Tetragonal TlInAl2Po4 from first principles

This crystal was derived from TlAlPo2 (I4/mcm; itself a constructed crystal) by replacing 50% of the Tl by In in an ordered pattern, then rearranging the In and Tl atoms into a pattern of space group P4/nbm.

Structure relaxed by HSE06 in the program VASP. Also run on that structure: rSCAN (VASP). Relaxed separately: the machine-learned potential PET-MAD-S 1.6 and PBEsol (VASP).

Computing times, on virtual CPUs of a shared Intel Xeon server
Method | k-points | One run
HSE06 (VASP) | 3×2×2 | 18 min on 16 CPUs
PBEsol (VASP) | 4×3×3 | 3.6 min on 4 CPUs
r2SCAN (VASP) | 4×3×3 | 2.9 min on 8 CPUs
rSCAN (VASP) | 4×3×3 | 15 min on 2 CPUs
PET-MAD-S 1.6 | n/a | under 1 s on 1 CPU
One run is the wall time to compute the 16-atom cell from scratch, at fixed geometry with those k-points, plus any analysis of its bands, orbitals and charges, which differs between methods. Semilocal runs correct the energies, forces and stresses of HSE06 (VASP) for a coarse k-mesh, and a single run's time leaves them out.

Spin-orbit coupling is left out of the properties listed below, though the crystal holds Tl. Spin-orbit coupling splits the 6p bands of Po by 2 eV or more, so the gaps, masses and densities of states of a method without it are rough. The HSE06 k-mesh is coarse, which can put its gap about 0.05 eV off.

Method | Band gap (eV) | Formation energy (eV/atom) | Volume per atom (Å³)
HSE06 | 0.22 | −0.352 | 33.31
PET-MAD-S 1.6 | n/a | −0.310 | 34.52
rSCAN | 0.10 | n/a | n/a
PBEsol | 0.00 | −0.196 | 31.17

At 0 K, PET-MAD-S 1.6 finds a vibration that is very soft or unstable.

The crystal is tetragonal (P4/nbm). Its primitive cell in extended XYZ format, in Å:
16
Lattice="0 0 -6.9478 0 -8.7581 0 -8.7581 0 0" pbc="T T T"
Al -4.379 0 -5.211
Al 0 -4.379 -1.737
Al 0 -4.379 -5.211
Al -4.379 0 -1.737
In 0 0 -1.737
In -4.379 -4.379 -1.737
Tl -4.379 -4.379 -5.211
Tl 0 0 -5.211
Po -5.878 -1.499 -0.007
Po -1.499 -5.878 -3.467
Po -7.259 -2.88 -3.467
Po -2.88 -7.259 -0.007
Po -2.88 -1.499 -3.467
Po -7.259 -5.878 -0.007
Po -1.499 -2.88 -0.007
Po -5.878 -7.259 -3.467

Al has 4 Po at 2.74 to 2.75 Å.